Relaxed point defects in Y2CO2N2 (P-3m1)

Each is one defect in a periodic cell, named by the atoms that it adds and removes. Nearby atoms may have rearranged, and its site needn't be the most stable one. Unless it was free, the lattice is the bulk crystal's, which may come from another functional.

F in place of one O atom (C9FN18O17Y18, charge +1), loosely relaxed in r2SCAN:
63
Lattice="5.562 -3.2112 -8.1796 0 6.4224 -8.1796 5.562 3.2112 8.1796" pbc="T T T"
N 5.566 3.213 -15.151
O 5.565 1.076 -13.116
O 3.779 4.317 -13.069
O 7.355 4.318 -13.07
Y 5.567 1.067 -10.823
Y 3.632 4.237 -10.772
Y 7.5 4.236 -10.774
N 5.564 3.268 -9.434
C 1.855 3.209 -8.177
C 5.565 3.22 -8.201
N 3.713 -0.002 -6.972
N 7.417 -0.002 -6.971
N 5.566 3.172 -6.973
N 3.68 6.44 -6.972
N 7.452 6.442 -6.971
N 1.854 3.207 -6.95
N 9.279 3.208 -6.948
Y 5.564 -1.069 -5.695
Y 5.567 5.349 -5.559
Y 3.716 2.131 -5.548
Y 7.413 2.132 -5.544
Y 1.848 5.359 -5.546
Y 9.279 5.359 -5.549
O 3.712 4.28 -4.956
O 7.425 4.279 -4.953
O 5.569 7.493 -4.956
O 5.566 0.994 -4.891
O 1.865 1.065 -4.936
O 9.268 1.067 -4.934
O 5.566 5.351 -3.256
F 5.562 -1.074 -3.197
O 3.718 2.146 -3.244
O 7.413 2.146 -3.242
O 1.864 5.354 -3.243
O 9.264 5.354 -3.246
Y 1.859 1.07 -2.644
Y 9.274 1.067 -2.64
Y 5.566 1.155 -2.596
Y 3.717 4.284 -2.641
Y 7.414 4.284 -2.639
Y 5.563 7.484 -2.64
N 3.76 -0.03 -1.254
N 7.368 -0.029 -1.253
N 1.86 3.212 -1.251
N 9.268 3.213 -1.252
N 5.566 3.21 -1.23
N 3.712 6.421 -1.229
N 7.419 6.421 -1.231
C 3.72 -0.006 -0.021
C 7.41 -0.004 -0.02
C 1.86 3.212 -0.023
C 5.567 3.213 0.004
C 9.269 3.212 -0.024
C 3.714 6.42 0.004
N 5.568 3.217 1.23
Y 3.701 2.143 2.632
Y 7.432 2.142 2.635
Y 5.565 5.352 2.629
O 3.712 2.133 4.935
O 7.414 2.131 4.938
O 5.564 5.349 4.932
N 5.565 3.206 6.928
C 5.566 3.207 8.156

F in place of one O atom (C9FN18O17Y18, charge -1), loosely relaxed in r2SCAN:
63
Lattice="5.562 -3.2112 -8.1796 0 6.4224 -8.1796 5.562 3.2112 8.1796" pbc="T T T"
N 5.551 3.067 -15.185
O 5.595 1.069 -13.064
O 3.81 4.336 -13.113
O 7.331 4.317 -13.141
Y 3.659 4.25 -10.84
Y 7.484 4.253 -10.837
Y 5.622 1.022 -10.723
N 5.561 3.283 -9.435
C 5.555 3.242 -8.204
C 3.737 6.396 -8.203
C 7.012 -0.265 -8.15
N 3.591 0.06 -7.005
N 7.609 0.128 -7.006
N 1.857 3.206 -6.961
N 5.548 3.202 -6.975
N 9.335 3.262 -6.952
N 3.7 6.41 -6.974
N 7.456 6.444 -6.978
Y 5.717 -0.994 -6.138
Y 7.44 2.073 -5.647
Y 3.717 2.132 -5.522
Y 5.552 5.343 -5.529
Y 1.852 5.358 -5.525
Y 9.31 5.373 -5.517
O 5.55 0.97 -4.957
O 7.426 4.286 -4.973
O 5.571 7.498 -4.974
O 1.87 1.093 -4.884
O 9.307 1.088 -4.925
O 3.696 4.271 -4.933
O 7.404 2.125 -3.295
O 3.734 2.138 -3.227
O 5.549 5.345 -3.237
O 1.87 5.377 -3.233
O 9.276 5.354 -3.235
F 5.58 -1.064 -3.136
Y 5.574 1.138 -2.66
Y 9.267 1.065 -2.666
Y 7.416 4.27 -2.69
Y 5.555 7.493 -2.685
Y 1.839 1.142 -2.529
Y 3.66 4.251 -2.518
N 3.774 -0.041 -1.254
N 7.39 -0.016 -1.261
N 9.193 3.205 -1.282
N 1.885 3.236 -1.21
N 5.62 3.18 -1.231
N 7.424 6.422 -1.243
N 3.712 6.487 -1.231
C 9.182 3.235 -0.055
C 5.536 9.545 -0.055
C 7.423 0.002 -0.026
C 5.626 3.208 0.002
C 7.421 6.42 -0.011
C 3.741 6.477 0.002
N 5.639 3.236 1.228
Y 3.661 2.195 2.534
Y 7.46 2.159 2.669
Y 5.585 5.368 2.661
O 3.689 2.134 4.879
O 7.42 2.141 4.95
O 5.544 5.339 4.951
N 5.511 3.142 6.896
